Relaxed surfaces of MnFe3N4 (P-43m)

Miller indices refer to the conventional cell with roughly a = 4.2 Å. A slab's termination, or an adsorbate's site, needn't be the most stable one. Unless it was free, the lattice is the bulk crystal's, which may come from another functional.

A (111) slab with CO2H added as an adsorbate (1 C, 12 Fe, 1 H, 4 Mn, 16 N and 2 O atoms, net moment 4.1 μB), relaxed in r2SCAN with the first 16 atoms held:
36
Lattice="6.2235 0 0 3.1117 5.4613 0 0 0 22.6132" pbc="T T F"
Mn 3.112 2.099 5.868
Fe 6.223 2.088 6.129
Fe 4.675 4.855 6.183
Fe 7.772 4.855 6.183
N 6.223 3.88 6.438
N 1.573 1.215 6.456
N 4.651 1.215 6.456
N 3.112 3.893 6.493
Fe 1.556 1.1 8.447
Fe 4.668 1.1 8.447
Fe 3.112 3.831 8.447
Mn 6.223 3.831 8.447
N 3.112 0.167 9.109
N 6.223 0.153 9.089
N 4.656 2.927 9.074
N 7.791 2.927 9.074
Fe 3.112 0.155 11.006
Mn 6.223 0.186 11.018
Fe 4.694 2.867 11.001
Fe 7.753 2.867 11.001
N 4.692 4.709 11.601
N 7.755 4.709 11.601
N 3.112 1.95 11.691
N 6.223 1.975 11.739
Mn 3.112 1.954 13.536
Fe 4.618 4.733 13.524
Fe 7.829 4.733 13.524
Fe 6.223 1.883 13.697
N 1.684 1.069 14.014
N 4.54 1.069 14.014
N 3.112 3.608 13.98
N 6.223 3.801 14.253
C 6.223 3.551 15.623
O 6.223 2.393 16.021
H 6.223 5.414 16.001
O 6.223 4.568 16.476

A (111) slab (12 Fe, 4 Mn and 16 N atoms, net moment 5 μB), relaxed in r2SCAN with the first 16 atoms held:
32
Lattice="6.2235 0 0 3.1117 5.4613 0 0 0 22.6132" pbc="T T F"
Mn 3.112 2.099 5.868
Fe 6.223 2.088 6.129
Fe 4.675 4.855 6.183
Fe 7.772 4.855 6.183
N 6.223 3.88 6.438
N 1.573 1.215 6.456
N 4.651 1.215 6.456
N 3.112 3.893 6.493
Fe 1.556 1.1 8.447
Fe 4.668 1.1 8.447
Fe 3.112 3.831 8.447
Mn 6.223 3.831 8.447
N 3.112 0.167 9.109
N 6.223 0.153 9.089
N 4.656 2.927 9.074
N 7.791 2.927 9.074
Fe 3.112 0.142 11.009
Mn 6.223 0.139 11.007
Fe 4.677 2.877 10.991
Fe 7.77 2.877 10.991
N 6.223 1.92 11.627
N 4.674 4.708 11.61
N 7.773 4.708 11.61
N 3.112 1.929 11.691
Mn 3.112 1.934 13.539
Fe 6.223 1.957 13.538
Fe 4.686 4.665 13.578
Fe 7.761 4.665 13.578
N 1.658 1.088 13.987
N 4.565 1.088 13.987
N 3.112 3.579 13.987
N 6.223 3.666 14.013

A (111) slab with CO2H added as an adsorbate (1 C, 12 Fe, 1 H, 4 Mn, 16 N and 2 O atoms, net moment 4.4 μB), relaxed in r2SCAN with the first 16 atoms held:
36
Lattice="6.2235 0 0 3.1117 5.4613 0 0 0 22.6132" pbc="T T F"
N 1.66 1.094 6.134
N 4.563 1.094 6.134
N 3.112 3.576 6.137
N 6.223 3.677 6.07
Fe 4.687 4.667 6.528
Fe 7.76 4.667 6.528
Mn 3.112 1.934 6.597
Fe 6.223 1.971 6.559
N 6.223 1.94 8.447
N 3.112 1.926 8.467
N 4.68 4.699 8.482
N 7.767 4.699 8.482
Fe 3.112 0.142 9.109
Mn 6.223 0.142 9.109
Fe 4.668 2.873 9.109
Fe 7.779 2.873 9.109
N 3.14 0.19 11.003
N 6.206 0.167 11.004
N 4.629 2.893 11.045
N 7.794 2.907 11.033
Mn 6.216 3.831 11.622
Fe 1.562 1.069 11.675
Fe 4.679 1.099 11.719
Fe 3.098 3.833 11.65
N 1.505 1.202 13.638
N 6.254 3.847 13.586
N 3.059 3.893 13.591
N 4.74 1.113 13.715
Fe 4.673 4.83 13.807
Mn 3.14 2.067 14.107
Fe 6.231 2.119 14.282
Fe 7.748 4.774 14.281
O 6.436 2.47 16.254
O 7.564 4.428 16.263
C 6.952 3.475 16.811
H 6.862 3.519 17.907

A (111) slab (12 Fe, 4 Mn and 16 N atoms, net moment 4.9 μB), relaxed in r2SCAN with the first 16 atoms held:
32
Lattice="6.2235 0 0 3.1117 5.4613 0 0 0 22.6132" pbc="T T F"
N 1.66 1.094 6.134
N 4.563 1.094 6.134
N 3.112 3.576 6.137
N 6.223 3.677 6.07
Fe 4.687 4.667 6.528
Fe 7.76 4.667 6.528
Mn 3.112 1.934 6.597
Fe 6.223 1.971 6.559
N 6.223 1.94 8.447
N 3.112 1.926 8.467
N 4.68 4.699 8.482
N 7.767 4.699 8.482
Fe 3.112 0.142 9.109
Mn 6.223 0.142 9.109
Fe 4.668 2.873 9.109
Fe 7.779 2.873 9.109
N 3.111 0.173 10.993
N 6.225 0.17 10.989
N 4.656 2.92 11.033
N 7.788 2.922 11.034
Fe 1.561 1.086 11.669
Fe 4.662 1.085 11.671
Fe 3.112 3.834 11.65
Mn 6.22 3.828 11.721
N 3.108 3.891 13.603
N 1.574 1.206 13.657
N 4.647 1.203 13.656
N 6.217 3.869 13.737
Fe 4.665 4.848 13.94
Fe 7.771 4.846 13.947
Fe 6.22 2.069 13.998
Mn 3.111 2.102 14.241
